Relaxed structures: Fm-3m Al(100) on Fd-3m ZnAl2O4(110)

6 cells of Al(100) on 1 of ZnAl2O4(110), with [011] along [1-10]; the film is strained by +1.3% and −4.5% in the plane and +1.9% along its normal. The learned potential PET-MAD placed the film on the substrate, for up to three pairs of terminations. DFT then relaxed up to 6 Å on each side of the interface, with the rest of the substrate held and the rest of the film rigid, and the same atoms of each slab alone.

The interface (Al64O56Zn14), relaxed in r2SCAN+rVV10:
134
Lattice="5.7 0 0 0 8.0611 0 0 0 46.08" pbc="T T F"
O 2.866 4.608 6.931
O 2.851 1.198 7.415
Al 2.853 3.015 7.462
Zn 2.852 5.989 8.24
O 1.526 2.832 8.688
O 4.173 2.827 8.696
O 1.37 7.19 8.685
O 4.332 7.191 8.688
Al 1.566 0.882 8.756
Al 4.135 0.881 8.761
Zn 5.697 3.913 8.82
O 0.002 0.923 9.746
Al 0.001 7.003 9.889
O 2.848 1.16 10.037
Al 2.848 3.041 10.156
O 2.85 4.896 10.193
O 0 5.151 10.195
Zn 0 1.968 11.459
O 1.558 3.135 11.5
O 4.139 3.135 11.501
Al 1.438 5.068 11.468
Al 4.261 5.068 11.467
O 1.243 6.94 11.472
O 4.456 6.94 11.473
Zn 2.85 7.971 11.539
O 2.85 4.924 12.737
O 0 5.153 12.737
Al 2.85 3.023 12.899
Al 0 7.053 12.899
O 0 0.893 13.061
O 2.85 1.122 13.061
Al 1.425 1.008 14.324
Al 4.275 1.008 14.324
O 1.587 2.908 14.324
O 4.113 2.908 14.324
Zn 0 4.03 14.324
Zn 2.85 6.046 14.324
O 1.263 7.168 14.324
O 4.437 7.168 14.324
O 0 0.893 15.587
O 2.85 1.122 15.587
Al 2.85 3.023 15.749
Al 0 7.053 15.749
O 2.85 4.924 15.911
O 0 5.153 15.911
Zn 2.85 0 17.174
Zn 0 2.015 17.174
O 1.587 3.137 17.174
O 4.113 3.137 17.174
Al 1.425 5.038 17.174
Al 4.275 5.038 17.174
O 1.263 6.939 17.174
O 4.437 6.939 17.174
O 2.85 4.924 18.438
O 0 5.153 18.438
Al 2.85 3.023 18.599
Al 0 7.053 18.599
O 0 0.893 18.761
O 2.85 1.122 18.761
Al 1.425 1.008 20.024
Al 4.275 1.008 20.024
O 1.587 2.908 20.024
O 4.113 2.908 20.024
Zn 0 4.03 20.024
Zn 2.85 6.046 20.024
O 1.263 7.168 20.024
O 4.437 7.168 20.024
O 0 0.893 21.287
O 2.85 1.122 21.287
Al 2.85 3.023 21.449
Al 0 7.053 21.449
O 2.85 4.924 21.611
O 0 5.153 21.611
Zn 2.846 7.981 22.8
Zn 5.695 2.031 22.864
O 1.575 3.144 22.857
O 4.114 3.143 22.865
Al 1.409 5.036 22.884
Al 4.282 5.035 22.883
O 1.244 6.924 22.876
O 4.447 6.923 22.871
O 2.843 4.911 24.147
O 5.69 5.099 24.192
O 2.84 1.172 24.308
Al 2.838 3.053 24.262
Al 5.684 6.977 24.392
O 5.68 0.958 24.516
Al 1.493 0.941 25.525
Al 4.173 0.939 25.539
O 1.309 7.236 25.605
O 4.351 7.232 25.601
O 1.554 2.847 25.707
O 4.111 2.855 25.739
Zn 2.828 6.11 25.682
Zn 5.672 4.129 25.998
O 2.822 0.988 26.868
Al 2.813 2.975 27.065
O 2.766 4.905 27.313
Al 1.12 5.047 28.265
Al 2.827 0.176 28.521
Al 4.181 5.251 28.467
Al 5.646 7.994 28.652
Al 1.295 2.52 29.318
Al 4.231 2.563 29.349
Al 1.435 6.702 30.538
Al 4.204 6.773 30.713
Al 5.628 4.324 30.921
Al 2.761 4.234 30.98
Al 2.759 1.14 31.126
Al 5.62 1.127 31.187
Al 1.307 2.697 33.068
Al 4.179 2.685 33.071
Al 1.306 5.382 33.101
Al 4.175 5.369 33.141
Al 1.329 8.014 33.182
Al 4.172 8.021 33.198
Al 2.736 1.325 35.164
Al 5.586 1.325 35.164
Al 2.736 4.012 35.164
Al 5.586 4.012 35.164
Al 2.736 6.699 35.164
Al 5.586 6.699 35.164
Al 1.31 2.666 37.206
Al 4.16 2.666 37.206
Al 1.31 5.353 37.206
Al 4.16 5.353 37.206
Al 1.31 8.04 37.206
Al 4.16 8.04 37.206
Al 2.736 1.323 39.26
Al 5.586 1.323 39.26
Al 2.736 4.01 39.26
Al 5.586 4.01 39.26
Al 2.736 6.697 39.26
Al 5.586 6.697 39.26

The strained slab of Fm-3m Al(100) alone (Al36), relaxed in r2SCAN+rVV10:
36
Lattice="5.7 0 0 0 8.0611 0 0 0 24" pbc="T T F"
Al 1.1 2.581 6.893
Al 3.95 2.581 6.893
Al 1.1 5.268 6.893
Al 3.95 5.268 6.893
Al 1.1 7.955 6.893
Al 3.95 7.955 6.893
Al 2.525 1.237 8.956
Al 5.375 1.237 8.956
Al 2.525 3.924 8.956
Al 5.375 3.924 8.956
Al 2.525 6.611 8.956
Al 5.375 6.611 8.956
Al 1.101 2.581 11.017
Al 3.951 2.581 11.017
Al 1.101 5.268 11.017
Al 3.951 5.268 11.017
Al 1.101 7.955 11.017
Al 3.951 7.955 11.017
Al 2.526 1.238 13.018
Al 5.376 1.238 13.018
Al 2.526 3.925 13.018
Al 5.376 3.925 13.018
Al 2.526 6.612 13.018
Al 5.376 6.612 13.018
Al 1.1 2.579 15.061
Al 3.95 2.579 15.061
Al 1.1 5.266 15.061
Al 3.95 5.266 15.061
Al 1.1 7.954 15.061
Al 3.95 7.954 15.061
Al 2.525 1.236 17.114
Al 5.375 1.236 17.114
Al 2.525 3.924 17.114
Al 5.375 3.924 17.114
Al 2.525 6.611 17.114
Al 5.375 6.611 17.114
